Relaxed structures: Fm-3m LaBi(100) on R-3c AlF3(10-14)

3 cells of LaBi(100) on 2 of AlF3(10-14), with [011] along [1-210]; the film is strained by +2.3% and −1.5% in the plane and +0.2% along its normal. The learned potential PET-MAD placed the film on the substrate, for up to three pairs of terminations. DFT then relaxed up to 6 Å on each side of the interface, with the rest of the substrate held and the rest of the film rigid, and the same atoms of each slab alone.

The strained slab of Fm-3m LaBi(100) alone (12 Bi and 12 La atoms), relaxed in r2SCAN+rVV10:
24
Lattice="4.7951 0 0 0 13.851 0 0 0 23.04" pbc="T T F"
Bi 3.821 1.796 6.511
Bi 3.821 6.413 6.511
Bi 3.821 11.03 6.511
La 1.423 4.104 6.672
La 1.423 8.721 6.672
La 1.423 13.338 6.672
La 3.824 1.789 9.844
La 3.824 6.406 9.844
La 3.824 11.023 9.844
Bi 1.426 4.098 9.908
Bi 1.426 8.715 9.908
Bi 1.426 13.332 9.908
Bi 3.825 1.778 13.155
La 1.433 4.09 13.218
Bi 3.825 6.395 13.155
La 1.433 8.707 13.218
Bi 3.825 11.012 13.155
La 1.433 13.323 13.218
La 3.828 1.786 16.366
La 3.828 6.403 16.366
La 3.828 11.02 16.366
Bi 1.43 4.091 16.503
Bi 1.43 8.708 16.503
Bi 1.43 13.325 16.503

The interface (32 Al, 12 Bi, 96 F and 12 La atoms), relaxed in r2SCAN+rVV10:
152
Lattice="4.7951 0 0 0 13.851 0 0 0 46.08" pbc="T T F"
F 2.07 1.108 6.818
F 2.07 8.033 6.818
F 3.202 4.782 7.054
F 3.202 11.707 7.054
Al 2.38 1 8.428
Al 2.38 7.926 8.428
F 2.834 2.754 8.548
Al 2.411 4.502 8.485
F 2.834 9.68 8.548
Al 2.411 11.427 8.485
F 1.82 6.205 8.569
F 1.82 13.13 8.569
F 3.875 0.606 9.323
F 0.88 4.073 9.322
F 3.875 7.532 9.323
F 0.88 10.998 9.322
F 1.381 1.327 9.875
F 1.381 8.252 9.875
F 3.361 4.785 9.954
F 3.361 11.711 9.954
Al 4.777 0.862 10.888
F 4.283 2.594 10.906
Al 0.012 4.321 10.898
F 0.49 6.06 10.92
Al 4.777 7.787 10.888
F 4.283 9.52 10.906
Al 0.012 11.247 10.898
F 0.49 12.986 10.92
F 3.314 0.455 11.855
F 1.481 3.909 11.857
F 3.314 7.38 11.855
F 1.481 10.834 11.857
F 0.957 1.135 12.386
F 3.853 4.587 12.412
F 0.957 8.061 12.386
F 3.853 11.512 12.412
Al 2.398 0.713 13.391
F 2.882 2.445 13.391
Al 2.398 4.176 13.391
F 1.913 5.907 13.391
Al 2.398 7.639 13.391
F 2.882 9.37 13.391
Al 2.398 11.101 13.391
F 1.913 12.833 13.391
F 3.839 0.306 14.386
F 0.957 3.769 14.386
F 3.839 7.232 14.386
F 0.957 10.695 14.386
F 1.441 0.977 14.891
F 3.354 4.44 14.891
F 1.441 7.903 14.891
F 3.354 11.366 14.891
Al 0 0.571 15.886
F 4.311 2.302 15.886
Al 0 4.033 15.886
F 0.484 5.765 15.886
Al 0 7.496 15.886
F 4.311 9.227 15.886
Al 0 10.959 15.886
F 0.484 12.69 15.886
F 3.354 0.164 16.881
F 1.441 3.627 16.881
F 3.354 7.089 16.881
F 1.441 10.552 16.881
F 0.957 0.835 17.385
F 3.839 4.298 17.385
F 0.957 7.76 17.385
F 3.839 11.223 17.385
Al 2.398 0.428 18.38
F 2.882 2.159 18.38
Al 2.398 3.891 18.38
F 1.913 5.622 18.38
Al 2.398 7.354 18.38
F 2.882 9.085 18.38
Al 2.398 10.816 18.38
F 1.913 12.548 18.38
F 3.839 0.021 19.375
F 0.957 3.484 19.375
F 3.839 6.947 19.375
F 0.957 10.409 19.375
F 1.441 0.692 19.879
F 3.354 4.155 19.879
F 1.441 7.618 19.879
F 3.354 11.08 19.879
Al 0 0.285 20.875
F 4.311 2.017 20.875
Al 0 3.748 20.875
F 0.484 5.479 20.875
Al 0 7.211 20.875
F 4.311 8.942 20.875
Al 0 10.674 20.875
F 0.484 12.405 20.875
F 1.465 3.34 21.844
F 1.421 10.293 21.919
F 3.378 13.705 21.869
F 3.481 6.823 22.074
F 0.98 0.563 22.348
F 1.08 7.506 22.251
F 3.867 4.035 22.393
F 3.798 10.931 22.394
Al 2.436 0.165 23.326
F 2.935 1.898 23.302
Al 2.41 3.625 23.341
F 1.901 5.331 23.368
F 1.921 12.307 23.413
Al 2.315 7.101 23.472
F 2.838 8.819 23.511
Al 2.361 10.544 23.453
F 0.941 3.186 24.302
F 0.876 10.203 24.42
F 3.813 13.643 24.451
F 0.976 7.358 24.62
F 1.463 0.542 24.755
F 3.404 6.707 24.846
F 3.301 3.835 24.918
F 3.298 10.838 24.976
Al 0.146 0.115 25.798
Al 0.026 3.478 25.771
F 4.254 1.759 25.888
F 0.318 5.224 25.862
F 0.344 12.22 25.914
Al 4.754 10.436 25.994
Al 4.743 7.013 26.074
F 4.143 8.738 26.09
F 1.241 3.233 26.942
F 1.397 10.032 26.865
F 1.387 7.378 26.988
F 1.124 0.314 27.176
Bi 3.864 6.363 28.99
La 1.515 8.746 28.997
Bi 3.878 11.093 29.024
Bi 3.827 1.817 29.341
La 1.474 4.048 29.291
La 1.49 13.381 29.408
La 3.883 6.442 32.433
Bi 1.485 8.727 32.442
La 3.885 11.007 32.46
La 3.878 1.817 32.565
Bi 1.478 4.143 32.565
Bi 1.48 13.325 32.619
Bi 3.869 1.803 35.798
Bi 3.869 6.42 35.798
Bi 3.869 11.037 35.798
La 1.477 4.114 35.861
La 1.477 8.731 35.861
La 1.477 13.348 35.861
La 3.872 1.811 39.009
La 3.872 6.428 39.009
La 3.872 11.045 39.009
Bi 1.474 4.115 39.145
Bi 1.474 8.732 39.145
Bi 1.474 13.349 39.145

The interface (32 Al, 12 Bi, 96 F and 12 La atoms), relaxed in r2SCAN+rVV10:
152
Lattice="4.7951 0 0 0 13.851 0 0 0 46.08" pbc="T T F"
F 1.64 1.26 7.139
F 3.118 4.708 7.118
F 1.64 8.185 7.139
F 3.118 11.633 7.118
Al 2.352 1.037 8.608
Al 2.439 4.495 8.603
Al 2.352 7.962 8.608
Al 2.439 11.421 8.603
F 2.897 2.757 8.707
F 1.907 6.22 8.706
F 2.897 9.682 8.707
F 1.907 13.146 8.706
F 3.873 0.62 9.467
F 0.923 4.078 9.466
F 3.873 7.545 9.467
F 0.923 11.003 9.466
F 1.403 1.332 10.076
F 3.395 4.795 10.066
F 1.403 8.257 10.076
F 3.395 11.721 10.066
Al 4.773 0.869 11.034
Al 0.021 4.331 11.032
Al 4.773 7.795 11.034
Al 0.021 11.257 11.032
F 4.292 2.608 11.055
F 0.5 6.071 11.054
F 4.292 9.534 11.055
F 0.5 12.996 11.054
F 3.322 0.449 11.999
F 1.47 3.911 12
F 3.322 7.375 11.999
F 1.47 10.837 12
F 3.861 4.591 12.548
F 3.861 11.517 12.548
F 0.932 1.129 12.55
F 0.932 8.054 12.55
Al 2.398 0.713 13.528
F 2.882 2.445 13.528
Al 2.398 4.176 13.528
F 1.913 5.907 13.528
Al 2.398 7.639 13.528
F 2.882 9.37 13.528
Al 2.398 11.101 13.528
F 1.913 12.833 13.528
F 3.839 0.306 14.523
F 0.957 3.769 14.523
F 3.839 7.232 14.523
F 0.957 10.695 14.523
F 1.441 0.977 15.027
F 3.354 4.44 15.027
F 1.441 7.903 15.027
F 3.354 11.366 15.027
Al 0 0.571 16.022
F 4.311 2.302 16.022
Al 0 4.033 16.022
F 0.484 5.765 16.022
Al 0 7.496 16.022
F 4.311 9.227 16.022
Al 0 10.959 16.022
F 0.484 12.69 16.022
F 3.354 0.164 17.017
F 1.441 3.627 17.017
F 3.354 7.089 17.017
F 1.441 10.552 17.017
F 0.957 0.835 17.521
F 3.839 4.298 17.521
F 0.957 7.76 17.521
F 3.839 11.223 17.521
Al 2.398 0.428 18.516
F 2.882 2.159 18.516
Al 2.398 3.891 18.516
F 1.913 5.622 18.516
Al 2.398 7.354 18.516
F 2.882 9.085 18.516
Al 2.398 10.816 18.516
F 1.913 12.548 18.516
F 3.839 0.021 19.512
F 0.957 3.484 19.512
F 3.839 6.947 19.512
F 0.957 10.409 19.512
F 1.441 0.692 20.015
F 3.354 4.155 20.015
F 1.441 7.618 20.015
F 3.354 11.08 20.015
Al 0 0.285 21.011
F 4.311 2.017 21.011
Al 0 3.748 21.011
F 0.484 5.479 21.011
Al 0 7.211 21.011
F 4.311 8.942 21.011
Al 0 10.674 21.011
F 0.484 12.405 21.011
F 1.506 10.255 21.913
F 1.455 3.359 22.038
F 3.34 6.797 21.998
F 3.304 13.745 21.978
F 0.913 0.558 22.515
F 3.852 4.001 22.531
F 0.948 7.469 22.53
F 3.885 10.951 22.521
Al 2.423 10.511 23.427
Al 2.32 0.134 23.504
Al 2.389 7.056 23.527
F 2.909 8.783 23.487
F 1.879 12.22 23.466
F 2.855 1.852 23.561
Al 2.458 3.603 23.58
F 1.945 5.333 23.572
F 0.927 10.024 24.284
F 3.886 6.657 24.442
F 3.771 13.548 24.413
F 0.993 3.225 24.519
F 1.297 0.326 25.006
F 3.313 10.72 25.003
F 3.487 3.836 25.104
F 1.412 7.361 25.066
Al 0.098 10.302 25.771
F 4.237 8.668 25.935
F 0.334 12.048 25.879
Al 4.7 6.883 26.017
Al 4.579 13.759 25.979
F 4.33 1.685 26.119
Al 0.215 3.385 26.133
F 0.631 5.214 26.157
F 1.737 2.68 26.778
F 3.234 6.331 26.804
F 1.461 10.065 26.804
F 3.022 13.581 26.774
La 2.397 1.259 28.726
Bi 4.668 3.575 29.043
La 2.348 5.84 29.006
Bi 0.032 8.098 29.017
Bi 0.097 12.809 29.01
La 2.376 10.461 29.072
Bi 2.391 1.241 32.239
La 4.775 3.521 32.275
Bi 2.387 5.843 32.321
La 0.001 8.136 32.305
Bi 2.401 10.469 32.314
La 0.008 12.823 32.283
La 2.397 1.234 35.632
Bi 4.789 3.539 35.569
La 2.397 5.851 35.632
Bi 4.789 8.156 35.569
La 2.397 10.468 35.632
Bi 4.789 12.773 35.569
La 4.791 3.547 38.779
La 4.791 8.164 38.779
La 4.791 12.781 38.779
Bi 2.394 1.235 38.916
Bi 2.394 5.852 38.916
Bi 2.394 10.469 38.916
